Relaxed structures: amorphous La48Ti31Nb21 oxide

A learned potential made each cell by melting and quenching, and DFT then relaxed it at 0 K.

A cell of the glass, with its volume free (La16Nb8O64Ti10), relaxed in r2SCAN+rVV10:
98
Lattice="11.2257 0 0 0 11.2257 0 0 0 11.2257" pbc="T T T"
O 8.182 0.067 0.088
Nb 8.969 9.588 0.136
La 5.781 0.412 0.197
O 10.522 5.675 0.223
Nb 9.797 3.909 0.317
Ti 6.243 4.103 0.596
O 6.696 6.409 0.59
O 1.909 4.679 0.772
O 4.02 9.932 0.799
O 2.178 1.574 0.972
O 8.131 4.279 0.986
O 4.65 4.896 1.119
Ti 1.16 6.24 1.163
O 5.719 2.522 1.288
O 10.367 9.301 1.299
O 10.579 3.012 1.705
O 7.598 9.022 1.715
La 11.021 0.577 1.84
La 8.793 6.834 1.837
La 4.687 7.212 1.908
La 3.419 3.249 2.228
O 2.392 7.091 2.241
Ti 3.776 10.494 2.509
O 5.788 10.997 2.514
O 11.1 6.498 2.602
O 1.831 10.547 2.723
O 8.855 0.118 2.952
Ti 7.402 10.305 3.068
O 3.601 1.027 3.438
O 8.411 5.241 3.47
O 3.962 9.057 3.575
O 1.757 3.928 3.739
O 5.906 6.653 3.805
La 1.004 8.226 3.851
O 0.263 1.054 4.113
La 10.658 4.512 4.157
O 8.742 7.705 4.207
Ti 1.946 0.505 4.357
O 9.091 2.795 4.621
Ti 7.412 6.208 4.615
O 4.17 3.338 4.698
O 7.538 9.979 4.877
O 6.559 1.908 5.029
Ti 4.772 1.672 5.21
La 9.387 0.639 5.349
O 1.93 10.157 5.313
Ti 2.287 3.527 5.417
O 4.774 10.94 5.381
O 0.378 6.583 5.516
O 10.435 9.509 5.455
O 2.799 7.616 5.553
Ti 7.748 3.247 5.727
Nb 3.84 9.274 5.698
O 2.537 1.61 5.758
O 6.666 4.787 5.789
Nb 8.799 8.703 5.916
O 0.538 3.501 5.974
O 7.4 7.228 6.248
O 9.141 4.886 6.329
O 2.687 5.072 6.371
O 5.279 8.454 6.461
La 4.86 6.038 6.622
Nb 1.573 6.68 6.951
O 4.97 1.694 7.134
O 8.234 2.336 7.199
O 8.369 10.228 7.196
O 9.491 7.587 7.437
La 6.067 10.604 7.428
O 10.682 1.023 7.467
Ti 8.383 6.06 7.525
O 3.453 9.897 7.501
La 1.041 10.626 7.456
La 10.639 3.613 7.919
O 1.054 8.298 7.943
O 3.26 6.854 8.22
O 4.519 4.202 8.265
O 0.796 5.607 8.341
O 6.646 6.38 8.599
Nb 5.226 2.567 8.834
O 9.25 5.451 8.966
La 9.004 0.766 9.088
O 6.487 0.976 9.199
O 1.437 3.023 9.408
La 10.652 7.327 9.514
O 2.165 11.043 9.533
La 3.193 8.792 9.676
O 5.983 9.197 9.681
La 2.825 5.078 9.773
O 9.952 9.814 9.774
O 3.975 1.968 10.046
O 9.592 2.888 10.027
O 6.332 3.626 10.091
Nb 6.415 7.374 10.142
Nb 1.733 1.444 10.395
O 4.572 7.108 10.594
O 8.392 7.876 10.633
O 11.211 0.927 10.741
O 1.543 7.158 10.787

A cell of the glass, with its volume free (La16Nb8O66Ti11), relaxed in r2SCAN+rVV10:
101
Lattice="11.1546 0 0 0 11.1546 0 0 0 11.1546" pbc="T T T"
O 0.23 6.528 0.016
O 1.617 10.779 0.019
La 5.78 4.677 0.326
La 9.664 4.921 0.389
O 8.556 7.04 0.428
O 2.88 6.397 0.909
O 6.044 0.356 1.209
La 2.172 3.719 1.246
O 0.494 1.749 1.533
O 9.014 2.733 1.524
O 1.156 8.588 1.555
O 3.355 1.702 1.656
O 3.841 9.145 1.789
O 6.846 8.632 1.92
O 7.51 5.444 1.998
O 9.49 8.919 2.066
La 8.214 11.007 2.126
O 5.366 3.412 2.274
Ti 8.058 7.269 2.268
Ti 2.954 7.658 2.276
Nb 5.12 1.446 2.413
O 0.05 4.362 2.398
La 2.13 10.988 2.447
Nb 10.356 2.492 2.759
Ti 11.094 8.429 2.886
O 9.95 6.674 2.953
O 4.291 6.885 3.159
O 4.382 0.11 3.481
O 9.647 0.978 3.583
O 6.75 1.633 3.648
O 2.493 4.293 3.647
O 1.331 6.938 3.577
O 0.273 9.979 3.672
La 7.061 4.05 3.849
Ti 0.068 5.625 3.819
La 5.463 9.072 3.924
O 0.899 1.925 4.032
O 7.28 7.049 4.099
O 7.448 10.332 4.217
O 9.512 3.66 4.316
O 2.987 8.899 4.39
Nb 2.033 3.056 5.002
O 3.792 2.326 5.078
La 3.301 6.174 5.106
Ti 7.084 0.6 5.327
O 0.613 4.497 5.371
O 5.315 4.821 5.424
O 10.276 6.321 5.516
La 10.75 0.415 5.64
O 2.136 0.166 5.759
Ti 9.75 4.606 5.942
Nb 7.13 6.882 6.013
O 5.31 7.571 5.977
Nb 2.29 9.409 6.047
O 7.928 5.053 6.06
O 6.493 2.489 6.182
O 0.424 9.404 6.153
O 5.726 10.765 6.175
O 8.562 0.816 6.278
Nb 4.808 3.312 6.454
O 8.288 8.151 6.489
O 2.943 4.237 6.557
O 1.138 2.21 6.734
O 2.414 7.606 6.815
La 10.501 7.872 7.387
Ti 2.385 0.993 7.567
O 4.264 1.504 7.645
O 9.963 4 7.61
O 3.285 10.089 7.62
O 6.721 6.512 8.008
Ti 5.239 10.809 7.951
O 5.075 3.815 8.279
La 1.15 4.109 8.307
La 4.428 7.23 8.306
La 7.636 3.001 8.388
O 9.713 9.889 8.499
O 5.496 9.177 8.639
O 1.208 11.147 8.574
O 6.789 0.377 8.709
O 2.285 2.251 9.049
O 9.249 1.51 9.06
O 2.377 6.006 9.196
O 9.456 6.874 9.164
Ti 8.52 10.968 9.245
O 0.965 8.553 9.515
Ti 4.352 2.402 9.566
Nb 7.595 6.959 9.669
Ti 2.438 10.159 9.725
O 4.015 0.111 9.799
O 7.706 8.872 9.975
O 7.727 4.89 10.079
O 3.356 8.518 10.223
La 0.085 1.34 10.345
O 5.983 2.516 10.274
O 5.788 6.918 10.495
Nb 1.847 7.136 10.53
O 0.341 3.674 10.552
O 3.723 3.725 10.676
La 10.1 8.727 10.843
O 9.213 10.951 11.015
La 5.504 9.396 11.097
